Relaxed crystal structures

Sr2AlV2O9 (P21/m), relaxed in r2SCAN+U:
{"group": "P2_1/m", "cell": {"a": 7.88, "b": 5.839, "c": 8.787, "beta": 112.33}, "sites": [["Sr", "2e", 0.3216, 0.75, 0.4158], ["Sr", "2e", 0.2818, 0.25, 0.753], ["Al", "2a", 0, 0, 0], ["V", "2e", 0.578, 0.75, 0.816], ["V", "2e", 0.9824, 0.75, 0.6774], ["O", "4f", 0.5003, 0.9807, 0.6903], ["O", "2e", 0.4831, 0.75, 0.9546], ["O", "2e", 0.8249, 0.75, 0.9222], ["O", "2e", 0.7602, 0.75, 0.5547], ["O", "2e", 0.1029, 0.75, 0.5577], ["O", "4f", 0.0364, 0.5029, 0.8015], ["O", "2e", 0.1591, 0.75, 0.0931]]}

SrMgVO5 (P212121), relaxed in r2SCAN+U:
{"group": "P2_12_12_1", "cell": {"a": 7.378, "b": 6.065, "c": 9.301}, "sites": [["Sr", "4a", 0.5992, 0.7247, 0.0955], ["Mg", "4a", 0.9925, -0.0072, 0.2523], ["V", "4a", 0.3576, 0.258, 0.0513], ["O", "4a", 0.1819, 0.2376, 0.1759], ["O", "4a", 0.5372, 0.3019, 0.1591], ["O", "4a", 0.3532, 0.4898, 0.9439], ["O", "4a", 0.388, 0.0132, 0.9582], ["O", "4a", 0.8571, 0.2495, 0.3318]]}

Sr4MgV3O13 (P21/m), relaxed in r2SCAN+U:
{"group": "P2_1/m", "cell": {"a": 9.887, "b": 7.24, "c": 9.936, "beta": 119.64}, "sites": [["Sr", "4f", 0.3309, 0.0005, 0.6664], ["Mg", "2e", 0.2814, 0.25, 0.0389], ["Sr", "2e", 0.0081, 0.25, 0.2417], ["Sr", "2e", 0.7612, 0.25, 0.7652], ["V", "2e", 0.3985, 0.25, 0.3664], ["V", "2e", 0.6279, 0.25, 0.0199], ["V", "2e", 0.9695, 0.25, 0.5979], ["O", "2e", 0.3123, 0.25, 0.4778], ["O", "2e", 0.5169, 0.25, 0.8245], ["O", "2e", 0.166, 0.25, 0.6771], ["O", "2e", 0.5974, 0.25, 0.4733], ["O", "2e", 0.5158, 0.25, 0.1114], ["O", "2e", 0.8735, 0.25, 0.3974], ["O", "4f", 0.3424, 0.0673, 0.2421], ["O", "4f", 0.7452, 0.059, 0.0739], ["O", "4f", 0.9024, 0.0624, 0.6501], ["O", "2e", 0.0541, 0.25, -0.0043]]}

Sr4MgV3O13 (P-1), relaxed in r2SCAN+U:
{"group": "P-1", "cell": {"a": 9.839, "b": 7.379, "c": 9.984, "alpha": 88.04, "beta": 119.88, "gamma": 90.65}, "sites": [["Sr", "2i", 0.3272, -0.0022, 0.6777], ["Sr", "2i", 0.3341, 0.4963, 0.6513], ["Mg", "2i", 0.2793, 0.3161, 0.0537], ["Sr", "2i", 0.0066, 0.2598, 0.2467], ["Sr", "2i", 0.7628, 0.2331, 0.7692], ["V", "2i", 0.3973, 0.2452, 0.3694], ["V", "2i", 0.6232, 0.2648, 0.0217], ["V", "2i", 0.97, 0.2527, 0.6012], ["O", "2i", 0.31, 0.2389, 0.4791], ["O", "2i", 0.5184, 0.2428, 0.8266], ["O", "2i", 0.1664, 0.2602, 0.6728], ["O", "2i", 0.5958, 0.2177, 0.4753], ["O", "2i", 0.5104, 0.2829, 0.111], ["O", "2i", 0.8701, 0.2596, 0.4011], ["O", "2i", 0.318, 0.0945, 0.223], ["O", "2i", 0.3625, 0.4492, 0.2699], ["O", "2i", 0.7397, 0.0824, 0.1004], ["O", "2i", 0.7512, 0.4441, 0.0621], ["O", "2i", 0.9143, 0.0615, 0.6596], ["O", "2i", 0.8968, 0.4312, 0.6516], ["O", "2i", 0.0522, 0.277, 1.0044]]}

Sr2ScV2O9 (P21/m), relaxed in r2SCAN+U:
{"group": "P2_1/m", "cell": {"a": 7.455, "b": 6.349, "c": 8.836, "beta": 111.34}, "sites": [["Sr", "2e", 0.3438, 0.75, 0.4194], ["Sr", "2e", 0.2691, 0.25, 0.7561], ["Sc", "2a", 0, 0, 0], ["V", "2e", 0.5455, 0.75, 0.8244], ["V", "2e", 0.96, 0.75, 0.652], ["O", "4f", 0.4817, 0.9648, 0.7007], ["O", "2e", 0.4382, 0.75, 0.9592], ["O", "2e", 0.7998, 0.75, 0.9484], ["O", "2e", 0.7238, 0.75, 0.5413], ["O", "2e", 0.0703, 0.75, 0.5188], ["O", "4f", 0.017, 0.521, 0.7725], ["O", "2e", 0.1901, 0.75, 0.1054]]}

Sr2ScV2O9 (Pm), relaxed in r2SCAN+U:
{"group": "Pm", "cell": {"a": 7.562, "b": 6.247, "c": 9.046, "beta": 111.71}, "sites": [["Sr", "1b", 0.3438, 0.5, 0.4194], ["Sr", "1a", 0.6783, 0, 0.5824], ["Sr", "1a", 0.294, 0, 0.7738], ["Sr", "1b", 0.77, 0.5, 0.2788], ["Sc", "2c", -0.0206, 0.2304, -0.022], ["V", "1b", 0.5538, 0.5, 0.8152], ["V", "1a", 0.4456, 0, 0.1796], ["V", "1b", 0.9727, 0.5, 0.6554], ["V", "1a", 0.049, 0, 0.3349], ["O", "2c", 0.5029, 0.7166, 0.6977], ["O", "2c", 0.4999, 0.2241, 0.298], ["O", "1b", 0.355, 0.5, 0.8925], ["O", "1b", 0.541, 0.5, 0.0154], ["O", "1a", 0.5589, 0, 0.0557], ["O", "1b", 0.8166, 0.5, 0.9218], ["O", "1a", 0.2005, 0, 0.0421], ["O", "1b", 0.7389, 0.5, 0.5431], ["O", "1a", 0.2681, 0, 0.475], ["O", "1b", 0.0818, 0.5, 0.5244], ["O", "1a", 0.894, 0, 0.4264], ["O", "2c", 0.025, 0.2623, 0.7645], ["O", "2c", 1.0216, 0.2398, 0.2217], ["O", "1a", 0.8117, 0, 0.893]]}

Sr2Ca3V3O13 (P-6), relaxed in r2SCAN+U:
{"group": "P-6", "cell": {"a": 9.867, "c": 7.185}, "sites": [["Sr", "2h", "1/3", "2/3", 0.2475], ["Sr", "2i", "2/3", "1/3", 0.2474], ["Ca", "3j", 0.2266, 0.0043, 0], ["Ca", "3k", 0.7281, 0.0049, 0.5], ["V", "3j", 0.4012, 0.3748, 0], ["V", "3k", 0.6205, 0.6475, 0.5], ["O", "3j", 0.3046, 0.4777, 0], ["O", "3k", 0.7042, 0.5316, 0.5], ["O", "3j", 0.6019, 0.4879, 0], ["O", "3k", 0.4171, 0.537, 0.5], ["O", "6l", 0.3508, 0.2569, 0.1907], ["O", "6l", 0.6776, 0.7704, 0.3154], ["O", "2g", 0, 0, 0.1049]]}

Sr2Ca3V3O13 (P1), relaxed in r2SCAN+U:
{"group": "P1", "cell": {"a": 7.105, "b": 9.768, "c": 9.796, "alpha": 60.14, "beta": 89.95, "gamma": 89.85}, "sites": [["Sr", "1a", 0, 0, 0], ["Sr", "1a", 0.03, 0.331, 0.3289], ["Sr", "1a", 0.2526, 0.8939, 0.6709], ["Sr", "1a", 0.7659, 0.6576, 0.9017], ["Ca", "1a", 0.2546, 0.6669, 0.4152], ["Ca", "1a", 0.2558, 0.421, 0.8986], ["Ca", "1a", 0.4971, 0.9997, 0.9847], ["Ca", "1a", 0.5332, 0.3224, 0.3363], ["Ca", "1a", 0.7737, 0.4356, 0.6529], ["Ca", "1a", 0.7832, 0.9141, 0.4125], ["V", "1a", 0.2727, 0.6391, 0.0571], ["V", "1a", 0.2737, 0.3018, 0.636], ["V", "1a", 0.2873, 0.0612, 0.2885], ["V", "1a", 0.75, 0.2746, 0.0279], ["V", "1a", 0.7501, 0.6883, 0.2746], ["V", "1a", 0.7548, 0.0424, 0.6898], ["O", "1a", 0.0668, 0.5618, 0.0394], ["O", "1a", 0.0708, 0.4051, 0.5595], ["O", "1a", 0.0814, 0.0282, 0.3912], ["O", "1a", 0.1205, 0.6542, 0.6583], ["O", "1a", 0.2586, 0.8384, 0.9771], ["O", "1a", 0.266, 0.1883, 0.8374], ["O", "1a", 0.2806, 0.967, 0.1814], ["O", "1a", 0.3091, 0.1968, 0.5394], ["O", "1a", 0.3135, 0.2639, 0.1802], ["O", "1a", 0.3238, 0.5412, 0.2561], ["O", "1a", 0.4209, 0.6051, 0.9406], ["O", "1a", 0.4398, 0.4418, 0.589], ["O", "1a", 0.4588, 0.9817, 0.4265], ["O", "1a", 0.5775, 0.9112, 0.7497], ["O", "1a", 0.5911, 0.3785, 0.8829], ["O", "1a", 0.5928, 0.7336, 0.3765], ["O", "1a", 0.7055, 0.7848, 0.0755], ["O", "1a", 0.7146, 0.0724, 0.1288], ["O", "1a", 0.7285, 0.155, 0.7794], ["O", "1a", 0.7552, 0.3541, 0.1484], ["O", "1a", 0.7595, 0.4873, 0.3606], ["O", "1a", 0.7686, 0.1428, 0.4888], ["O", "1a", 0.908, 0.6709, 0.6466], ["O", "1a", 0.95, 0.9295, 0.7712], ["O", "1a", 0.9581, 0.765, 0.2949], ["O", "1a", 0.9584, 0.3061, 0.9312]]}
